Relaxed surfaces of Hf4B8Ta2BiTl (Imm2)

Miller indices refer to the conventional cell with roughly a = 3.1 Å, b = 3.4 Å, c = 40.7 Å. A slab's termination, or an adsorbate's site, needn't be the most stable one. Unless it was free, the lattice is the bulk crystal's, which may come from another functional.

A (010) slab (56 B, 7 Bi, 28 Hf, 14 Ta and 7 Tl atoms), relaxed in PBEsol:
112
Lattice="3.1338 0 0 0 40.3215 0 0 0 25.04" pbc="T T F"
Bi 0 26.637 6.548
B 0 28.875 7.426
Hf 1.567 10.487 7.517
B 1.567 18.345 7.528
B 1.567 29.679 7.461
Hf 1.567 37.506 7.503
Hf 0 40.139 7.512
Hf 0 7.8 7.565
B 1.567 16.544 7.557
B 0 19.178 7.608
B 1.567 31.472 7.556
Ta 0 34.838 7.648
Ta 0 13.14 7.652
B 0 15.644 7.692
Tl 0 23.168 7.698
B 0 32.36 7.687
Bi 1.567 5.428 8.871
Tl 1.567 2.099 8.976
Hf 1.567 20.229 8.983
Hf 1.567 27.8 9.043
B 0 36.581 9.147
B 1.567 8.691 9.17
B 0 9.556 9.171
B 0 11.401 9.16
B 1.567 12.347 9.204
Ta 1.567 14.88 9.214
Hf 0 17.492 9.219
Hf 0 30.472 9.188
Ta 1.567 33.101 9.227
B 1.567 35.628 9.196
B 0 38.425 9.162
B 1.567 39.309 9.165
Bi 0 25.583 10.603
Hf 0 7.679 10.819
B 1.567 18.508 10.831
B 0 19.355 10.816
B 0 28.638 10.809
B 1.567 29.482 10.834
Hf 1.567 37.529 10.846
Hf 0 40.259 10.836
Hf 1.567 10.443 10.854
Ta 0 13.084 10.876
B 0 15.665 10.886
B 1.567 16.607 10.869
Tl 0 22.417 10.855
B 1.567 31.379 10.864
B 0 32.321 10.886
Ta 0 34.901 10.874
Tl 1.567 2.174 12.52
Bi 1.567 5.399 12.52
B 1.567 8.642 12.52
B 0 9.492 12.52
B 0 11.369 12.52
B 1.567 12.325 12.52
Ta 1.567 14.899 12.52
Hf 0 17.567 12.52
Hf 1.567 20.279 12.52
Hf 1.567 27.674 12.52
Hf 0 30.411 12.52
Ta 1.567 33.078 12.52
B 1.567 35.646 12.52
B 0 36.609 12.52
B 0 38.464 12.52
B 1.567 39.324 12.52
Hf 0 7.679 14.221
Hf 1.567 10.443 14.186
Ta 0 13.084 14.164
B 0 15.665 14.154
B 1.567 16.607 14.171
B 1.567 18.508 14.209
B 0 19.355 14.224
Tl 0 22.417 14.185
B 0 28.638 14.231
B 1.567 29.482 14.206
B 1.567 31.379 14.176
B 0 32.321 14.154
Ta 0 34.901 14.166
Hf 1.567 37.529 14.194
Hf 0 40.259 14.204
Bi 0 25.583 14.438
B 1.567 12.347 15.836
Ta 1.567 14.88 15.826
Hf 0 17.492 15.821
Ta 1.567 33.101 15.813
B 1.567 35.628 15.844
B 1.567 8.691 15.87
B 0 9.556 15.869
B 0 11.401 15.88
Hf 0 30.472 15.852
B 0 36.581 15.893
B 0 38.425 15.878
B 1.567 39.309 15.875
Hf 1.567 27.8 15.997
Tl 1.567 2.099 16.064
Hf 1.567 20.229 16.057
Bi 1.567 5.428 16.169
B 0 15.644 17.348
Tl 0 23.168 17.342
Ta 0 13.14 17.388
B 0 19.178 17.432
B 0 32.36 17.353
Ta 0 34.838 17.392
Hf 0 7.8 17.475
Hf 1.567 10.487 17.523
B 1.567 16.544 17.483
B 1.567 18.345 17.512
B 1.567 31.472 17.484
Hf 1.567 37.506 17.537
Hf 0 40.139 17.528
B 0 28.875 17.614
B 1.567 29.679 17.579
Bi 0 26.637 18.492

A (017) slab (32 B, 4 Bi, 16 Hf, 8 Ta and 4 Tl atoms), relaxed in PBEsol with the first 39 atoms held:
64
Lattice="3.1338 0 0 1.5669 23.3165 0 0 0 30.4769" pbc="T T F"
Tl 1.567 11.149 11.738
B 3.134 4.441 11.765
Hf 1.567 20.776 11.95
B 1.567 3.616 12.244
B 1.567 23.252 12.447
Hf 1.567 6.093 12.74
B 3.134 22.429 12.925
Bi 1.567 15.561 13.045
B 1.567 8.482 13.287
Hf 3.134 18.404 13.329
Ta 1.567 1.42 13.52
B 3.134 7.734 13.722
B 3.134 20.814 13.863
Ta 3.134 3.817 14.063
Hf 3.134 10.13 14.265
B 1.567 20.07 14.296
Tl 1.567 12.83 14.632
B 3.134 6.122 14.658
Hf 1.567 22.457 14.844
B 1.567 5.298 15.138
B 3.134 1.616 15.341
Hf 1.567 7.774 15.634
B 1.567 0.794 15.819
Bi 1.567 17.242 15.939
B 1.567 10.163 16.181
Hf 3.134 20.085 16.222
Ta 1.567 3.102 16.413
B 3.134 9.416 16.616
B 3.134 22.495 16.757
Ta 3.134 5.498 16.957
Hf 3.134 11.812 17.159
B 1.567 21.751 17.19
Tl 1.567 14.512 17.525
B 3.134 7.804 17.552
Hf 3.134 0.822 17.738
B 1.567 6.979 18.031
B 3.134 3.298 18.235
Hf 1.567 9.455 18.528
B 1.567 2.475 18.713
B 1.567 4.914 7.642
B 3.134 4.159 7.998
Hf 3.134 6.497 8.293
Tl 1.567 9.119 8.79
B 3.134 2.653 8.93
B 1.567 1.958 9.51
Hf 1.567 4.332 9.897
B 1.567 6.766 10.332
Ta 3.134 23.125 10.718
B 3.134 6.029 10.779
Ta 3.134 2.105 11.205
Hf 3.134 8.411 11.364
Bi 1.567 18.995 18.905
Hf 3.134 21.778 19.136
Ta 1.567 4.802 19.271
B 1.567 0.868 19.684
Ta 3.134 7.096 19.76
B 3.134 0.165 20.121
Hf 3.134 2.56 20.577
B 3.134 4.935 20.963
B 1.567 4.231 21.537
Bi 1.567 20.923 21.877
Hf 1.567 0.348 22.134
B 1.567 2.697 22.465
B 3.134 1.937 22.811
